Relaxed point defects in ZnBeS2 (R3m)

Each is one defect in a periodic cell, named by the atoms that it adds and removes. Nearby atoms may have rearranged, and its site needn't be the most stable one. Unless it was free, the lattice is the bulk crystal's, which may come from another functional.

Si in place of one S atom (Be12S23SiZn12, charge -2), loosely relaxed in r2SCAN:
48
Lattice="-7.2584 2.0953 -5.9561 -1.8146 -7.3336 -5.9561 -9.073 1.0477 5.9561" pbc="T T T"
Zn -9.056 -5.234 -11.793
Si -9.082 -5.246 -9.542
Be -9.06 -3.157 -8.955
S -3.613 -6.297 -6.919
S -12.699 -3.143 -6.86
S -5.43 -3.137 -6.866
S -7.254 0.014 -6.922
S -9.06 -3.068 -6.827
Zn -14.555 -4.174 -5.97
Zn -10.852 -4.186 -6.003
Zn -7.272 -4.194 -6.009
Zn -3.635 -4.247 -5.941
Zn -9.036 -0.992 -5.908
Zn -5.494 -1.031 -5.941
S -14.469 -4.182 -3.666
S -10.881 -4.201 -3.674
S -7.238 -4.183 -3.676
S -16.304 -1.011 -3.669
S -3.647 -4.166 -3.633
S -9.107 -1.083 -3.602
S -5.433 -1.077 -3.632
S -12.7 -1.049 -3.643
S -10.937 2.083 -3.599
Be -12.708 -5.221 -3.022
Be -9.044 -5.221 -3.037
Be -5.429 -5.241 -2.999
Be -14.52 -2.095 -3.004
Be -10.874 -2.124 -2.999
Be -7.254 -2.085 -3.002
Be -3.662 -2.114 -2.996
Be -12.722 1.069 -3
Be -9.068 1.054 -2.97
Be -5.446 1.065 -2.996
S -9.064 -5.234 -0.985
S -10.901 -2.111 -0.9
S -7.255 -2.095 -0.907
S -3.621 -2.089 -0.888
S -12.726 1.048 -0.901
S -5.373 1.024 -0.869
S -9.122 1.025 -0.847
Zn -7.242 0.029 -0.056
Zn -9.081 -3.181 -0.018
Zn -5.436 -3.139 -0.005
Zn -10.928 -0.019 0.023
Zn -3.566 0.004 0.053
S -10.91 -0.015 2.32
S -7.262 0.014 2.278
Be -9.057 -1.062 2.932

Si in place of one S atom (Be12S23SiZn12, charge +4), loosely relaxed in r2SCAN:
48
Lattice="-7.2584 2.0953 -5.9561 -1.8146 -7.3336 -5.9561 -9.073 1.0477 5.9561" pbc="T T T"
S -9.025 -5.244 -9.492
Be -9.04 -3.136 -8.911
S -3.522 -6.237 -6.854
S -5.458 -3.127 -6.862
S -7.168 0.017 -6.867
S -12.798 -3.086 -6.849
S -9.028 -3.126 -6.826
Zn -10.917 -4.189 -6.383
Zn -7.239 -4.22 -5.972
Zn -5.43 -1.079 -5.884
Zn -12.612 -1.003 -5.922
Zn -9.006 -1.035 -5.947
Zn -14.249 -4.399 -5.806
Zn -3.783 -4.099 -5.798
Zn -7.346 1.887 -5.733
S -14.506 -4.212 -3.596
S -7.235 -4.215 -3.648
S -3.616 -4.217 -3.563
S -16.304 -1.07 -3.583
S -5.432 -1.082 -3.603
S -12.668 -1.046 -3.63
S -9.026 -1.045 -3.641
S -10.826 2.084 -3.577
Be -8.933 -5.332 -3.504
S -10.795 -4.263 -3.53
Be -10.841 -1.921 -3.058
Be -12.794 -5.362 -3.018
Be -5.443 -5.261 -2.998
Be -14.457 -2.096 -2.977
Be -7.243 -2.104 -3.01
Be -3.642 -2.119 -2.962
Be -12.625 1.04 -2.987
Be -9.034 1.006 -2.965
Be -5.409 0.974 -2.958
Si -10.537 -4.377 -1.331
S -10.893 -2.186 -0.93
S -7.217 -2.168 -0.915
S -3.546 -2.086 -0.884
S -12.705 0.998 -0.899
S -9.027 0.963 -0.864
S -5.372 1.023 -0.877
Zn -7.178 -0.068 -0.015
Zn -3.722 -0.103 0.13
Zn -10.875 0.102 0.086
Zn -8.934 -3.037 0.161
S -10.88 -0.055 2.344
S -7.201 -0.04 2.322
Be -9.039 -1.041 2.963

Si in place of one S atom (Be12S23SiZn12, charge +1, atomic moments summing to 0.5 μB), relaxed in r2SCAN:
48
Lattice="-7.2584 2.0953 -5.9561 -1.8146 -7.3336 -5.9561 -9.073 1.0477 5.9561" pbc="T T T"
Si -9.058 -5.216 -9.186
Be -9.136 -2.986 -8.896
S -12.7 -3.15 -6.86
S -3.572 -6.275 -6.828
S -9.022 -3.053 -6.808
S -5.42 -3.132 -6.847
S -7.22 0.033 -6.836
Zn -10.85 -4.13 -6.006
Zn -9.058 -0.976 -5.976
Zn -14.512 -4.174 -5.928
Zn -7.236 -4.17 -5.933
Zn -7.277 2.067 -5.831
S -10.908 -4.242 -3.681
S -9.154 -1.155 -3.682
S -12.746 -1.077 -3.654
S -11.019 2.083 -3.687
S -14.501 -4.218 -3.623
S -7.29 -4.21 -3.615
S -3.671 -4.153 -3.631
S -5.436 -1.107 -3.638
S -16.347 -1.019 -3.614
Be -9.576 0.756 -3.086
Be -9.103 -5.253 -2.966
Be -12.691 -5.243 -2.987
Be -5.466 -5.214 -2.981
Be -10.954 -2.161 -3.033
Be -14.546 -2.112 -2.975
Be -7.253 -2.127 -2.982
Be -3.666 -2.116 -2.991
Be -5.338 0.909 -2.963
Be -12.79 1.02 -3.042
S -8.624 1.308 -1.422
S -10.846 -2.088 -0.926
S -7.266 -2.093 -0.906
S -3.628 -2.083 -0.908
S -12.674 1.079 -0.936
S -5.351 1.063 -0.873
S -9.1 -5.252 -0.831
Zn -7.185 0.001 -0.057
Zn -12.688 -3.132 0.014
Zn -9.056 -3.147 0.043
Zn -5.443 -3.141 -0.011
Zn -14.498 0.005 0.006
Zn -3.571 -0.001 -0.026
Zn -11.085 -0.112 0.078
S -10.882 -0.001 2.326
S -7.308 0.016 2.27
Be -9.064 -1.038 2.964

Si in place of one S atom (Be12S23SiZn12, charge +3, atomic moments summing to 0.5 μB), relaxed in r2SCAN:
48
Lattice="-7.2584 2.0953 -5.9561 -1.8146 -7.3336 -5.9561 -9.073 1.0477 5.9561" pbc="T T T"
S -9.053 -5.257 -9.421
Be -9.08 -3.133 -8.894
S -12.809 -3.096 -6.893
S -5.426 -3.16 -6.841
S -9.064 -3.133 -6.836
S -7.155 0.044 -6.823
Zn -10.944 -4.199 -6.196
Zn -7.266 -4.194 -5.955
Zn -8.997 -1.043 -5.956
Zn -3.707 -4.19 -5.871
Zn -5.418 -1.103 -5.884
Zn -12.621 -1.023 -5.939
Zn -14.26 -4.397 -5.826
Zn -7.212 1.922 -5.651
S -10.97 -4.171 -3.85
S -9.061 -1.058 -3.656
S -14.541 -4.2 -3.612
S -7.319 -4.195 -3.638
S -3.639 -4.22 -3.608
S -5.445 -1.078 -3.596
S -12.692 -1.034 -3.636
S -10.848 2.09 -3.606
S -16.314 -1.035 -3.5
Be -9.148 -5.188 -3.29
Be -10.879 -2.07 -3.162
Be -12.721 -5.273 -3.127
Be -5.491 -5.247 -3.022
Be -14.466 -2.089 -2.961
Be -7.275 -2.11 -3.01
Be -3.64 -2.119 -2.985
Be -9.076 0.989 -2.962
Be -12.663 1.064 -2.998
Be -5.419 0.981 -2.928
Si -10.263 -4.566 -1.2
S -12.466 -5.227 -0.993
S -10.803 -2.353 -1.003
S -7.208 -2.124 -0.898
S -3.546 -2.098 -0.903
S -12.68 0.967 -0.901
S -9.036 0.96 -0.888
S -5.334 1.032 -0.852
Zn -10.842 0.015 0.048
Zn -7.175 -0.009 0.021
Zn -3.627 -0.088 0.085
Zn -8.886 -2.934 0.276
S -10.882 -0.048 2.316
S -7.246 0.041 2.351
Be -9.037 -0.988 3.003

Si in place of one S atom (Be12S23SiZn12, charge +2, atomic moments summing to 1.1 μB), relaxed in r2SCAN:
48
Lattice="-7.2584 2.0953 -5.9561 -1.8146 -7.3336 -5.9561 -9.073 1.0477 5.9561" pbc="T T T"
S -9.044 -5.224 -9.495
Be -9.091 -3.111 -8.894
S -12.793 -3.121 -6.851
S -3.542 -6.254 -6.837
S -9.096 -3.096 -6.811
S -5.458 -3.147 -6.823
S -7.186 0.075 -6.835
Zn -10.932 -4.172 -5.991
Zn -7.291 -4.212 -6.007
Zn -3.655 -4.161 -5.899
Zn -5.437 -1.075 -5.898
Zn -12.662 -1.033 -5.914
Zn -9.041 -1.002 -5.925
Zn -14.426 -4.334 -5.814
Zn -7.388 2.033 -5.766
S -10.901 -4.177 -3.656
S -7.282 -4.207 -3.656
S -14.511 -4.204 -3.563
S -3.643 -4.196 -3.599
S -12.702 -1.052 -3.616
S -5.454 -1.059 -3.598
S -16.339 -1.037 -3.56
S -9.064 -1.039 -3.619
S -10.874 2.094 -3.616
Be -9.097 -5.258 -3.356
Be -12.67 -5.269 -2.985
Be -5.448 -5.257 -3.003
Be -14.5 -2.088 -2.952
Be -10.873 -2.066 -2.985
Be -7.275 -2.094 -3.003
Be -3.641 -2.104 -2.961
Be -12.669 1.039 -2.987
Be -9.087 1.037 -2.959
Be -5.423 1.013 -2.938
Si -8.922 -5.158 -1.042
S -7.283 -2.196 -0.893
S -10.915 -2.087 -0.888
S -3.604 -2.083 -0.872
S -12.709 1.015 -0.891
S -5.415 1.002 -0.855
S -9.067 1.053 -0.879
Zn -10.876 0.007 0.03
Zn -7.268 -0.05 -0.042
Zn -3.578 0.001 0.036
Zn -9.152 -3.003 0.146
S -10.898 -0.007 2.339
S -7.253 -0.024 2.293
Be -9.082 -1.005 2.973

Si in place of one S atom (Be25S49SiZn25, atomic moments summing to 1 μB), relaxed in r2SCAN:
100
Lattice="-9.073 -5.2383 5.9561 0 10.4766 5.9561 -9.073 5.2383 -5.9561" pbc="T T T"
Si -8.97 5.288 -3.585
Be -7.181 4.048 -3.006
Be -9.146 7.477 -3.034
Be -11.057 4.084 -2.947
S -12.699 1.047 -0.895
S -9.072 1.039 -0.893
S -5.436 1.034 -0.893
S -16.305 1.066 -0.911
S -1.831 1.063 -0.908
S -14.513 4.198 -0.897
S -10.879 4.194 -0.896
S -7.236 4.164 -0.901
S -3.629 4.196 -0.897
S -12.708 7.341 -0.894
S -5.461 7.332 -0.904
S -9.084 7.358 -0.922
S -10.895 10.488 -0.895
S -7.26 10.48 -0.897
S -9.07 13.612 -0.895
Zn -14.51 -0.008 0.02
Zn -10.887 -0.007 0.012
Zn -7.253 -0.006 0.008
Zn -12.708 3.14 0.018
Zn -9.048 3.136 0
Zn -5.429 3.132 0.018
Zn -16.331 3.156 0.017
Zn -1.815 3.156 0.014
Zn -10.88 6.311 -0.005
Zn -7.284 6.272 -0.032
Zn -3.647 6.293 0.004
Zn -9.076 9.439 0.013
Zn -5.452 9.423 0.006
Zn -10.89 12.578 0.011
Zn -7.249 12.57 0.02
S -14.481 -0.019 2.321
S -10.882 -0.002 2.323
S -7.265 0 2.321
S -3.656 0.003 2.321
S -12.709 3.138 2.323
S -9.074 3.141 2.317
S -5.452 3.147 2.327
S -16.325 3.192 2.317
S -1.872 3.227 2.317
S -14.515 6.294 2.323
S -10.889 6.285 2.313
S -7.271 6.278 2.297
S -3.642 6.304 2.319
S -12.707 9.421 2.32
S -9.074 9.414 2.323
S -5.434 9.408 2.32
S -10.899 12.536 2.322
S -7.216 12.477 2.323
Be -12.685 -1.055 2.969
Be -9.073 -1.046 2.968
Be -5.465 -1.048 2.971
Be -14.532 2.088 2.966
Be -10.888 2.096 2.968
Be -7.262 2.097 2.973
Be -3.639 2.118 2.978
Be -12.703 5.238 2.966
Be -9.077 5.236 2.964
Be -5.452 5.248 2.963
Be -16.328 5.262 2.969
Be -1.839 5.28 2.968
Be -14.516 8.381 2.967
Be -10.89 8.376 2.969
Be -7.254 8.368 2.962
Be -3.631 8.38 2.963
Be -12.714 11.502 2.972
Be -9.058 11.499 2.978
Be -5.42 11.482 2.97
S -9.073 -1.046 5.058
S -10.898 2.096 5.059
S -7.268 2.096 5.063
S -12.709 5.234 5.057
S -9.08 5.238 5.057
S -5.452 5.242 5.055
S -14.519 8.382 5.057
S -10.895 8.376 5.06
S -7.26 8.377 5.054
S -3.627 8.38 5.055
Zn -9.085 1.05 5.968
Zn -5.45 1.056 5.968
Zn -10.893 4.19 5.967
Zn -7.264 4.193 5.964
Zn -3.636 4.201 5.962
Zn -12.71 7.327 5.965
Zn -9.076 7.334 5.962
Zn -5.444 7.336 5.957
Zn -3.623 10.466 5.966
S -9.081 1.065 8.278
S -10.888 4.191 8.28
S -7.257 4.195 8.276
S -12.695 7.321 8.274
S -9.07 7.335 8.274
S -5.441 7.334 8.269
Be -9.071 3.15 8.922
Be -10.885 6.289 8.913
Be -7.253 6.291 8.91
Zn -9.065 5.261 11.829

Si in place of one S atom (Be25S49SiZn25, charge -1, atomic moments summing to 0.5 μB), relaxed in r2SCAN:
100
Lattice="-9.073 -5.2383 5.9561 0 10.4766 5.9561 -9.073 5.2383 -5.9561" pbc="T T T"
Si -9.105 5.192 -3.558
Be -7.226 4.094 -3.06
Be -9.142 7.403 -3.085
Be -10.937 4.168 -2.897
S -16.253 1.095 -0.961
S -12.697 1.038 -0.892
S -9.056 1.048 -0.895
S -5.408 1.039 -0.89
S -1.776 1.045 -0.901
S -14.521 4.203 -0.892
S -7.238 4.166 -0.916
S -3.629 4.194 -0.896
S -12.693 7.349 -0.89
S -9.085 7.341 -0.938
S -5.456 7.333 -0.891
S -10.877 10.511 -0.892
S -7.265 10.481 -0.897
S -9.059 13.676 -0.89
S -10.946 4.154 -0.81
Zn -14.513 -0.007 0.015
Zn -10.872 0.011 0.002
Zn -7.231 0.009 -0.004
Zn -3.58 0.003 0.034
Zn -5.441 3.138 0.018
Zn -1.82 3.131 0.006
Zn -16.332 3.153 0.013
Zn -9.067 3.16 -0.013
Zn -14.501 6.295 0.004
Zn -10.871 6.277 -0.013
Zn -7.285 6.267 -0.037
Zn -3.641 6.286 0.002
Zn -12.681 9.449 -0.003
Zn -9.079 9.412 0.002
Zn -5.457 9.432 0.001
Zn -10.856 12.614 0.032
Zn -7.277 12.581 0.008
Zn -18.016 0.104 0.061
Zn -12.751 3.114 0.055
S -14.468 -0.015 2.317
S -10.87 0.003 2.318
S -7.273 0.01 2.315
S -3.681 0.002 2.343
S -9.077 3.142 2.32
S -5.456 3.146 2.329
S -16.323 3.188 2.312
S -1.872 3.221 2.314
S -14.509 6.297 2.318
S -10.889 6.282 2.32
S -7.268 6.281 2.297
S -3.649 6.308 2.319
S -12.702 9.412 2.314
S -9.077 9.412 2.319
S -5.433 9.401 2.317
S -10.91 12.529 2.341
S -7.214 12.482 2.317
S -12.719 3.134 2.357
Be -12.688 -1.036 2.968
Be -9.068 -1.041 2.972
Be -5.458 -1.029 2.969
Be -14.539 2.082 2.975
Be -10.889 2.097 2.975
Be -7.267 2.103 2.976
Be -3.639 2.097 2.974
Be -16.318 5.244 2.968
Be -12.703 5.238 2.975
Be -9.075 5.237 2.964
Be -5.457 5.241 2.966
Be -1.837 5.272 2.969
Be -14.51 8.382 2.972
Be -10.887 8.371 2.973
Be -7.262 8.371 2.963
Be -3.621 8.387 2.973
Be -12.692 11.505 2.968
Be -9.073 11.514 2.969
Be -5.425 11.487 2.97
S -9.078 -1.043 5.063
S -10.891 2.1 5.067
S -7.259 2.098 5.068
S -12.702 5.237 5.066
S -9.071 5.241 5.057
S -5.441 5.245 5.056
S -14.52 8.376 5.061
S -10.885 8.382 5.065
S -7.251 8.382 5.054
S -3.61 8.391 5.061
Zn -5.422 7.347 5.948
Zn -9.075 1.048 5.969
Zn -10.884 4.194 5.968
Zn -7.252 4.194 5.959
Zn -12.706 7.336 5.966
Zn -9.066 7.34 5.957
S -9.07 1.06 8.277
S -10.879 4.198 8.275
S -7.25 4.195 8.268
S -12.693 7.332 8.273
S -9.066 7.34 8.266
S -5.425 7.345 8.254
Be -9.066 3.151 8.941
Be -10.883 6.294 8.933
Be -7.229 6.305 8.889
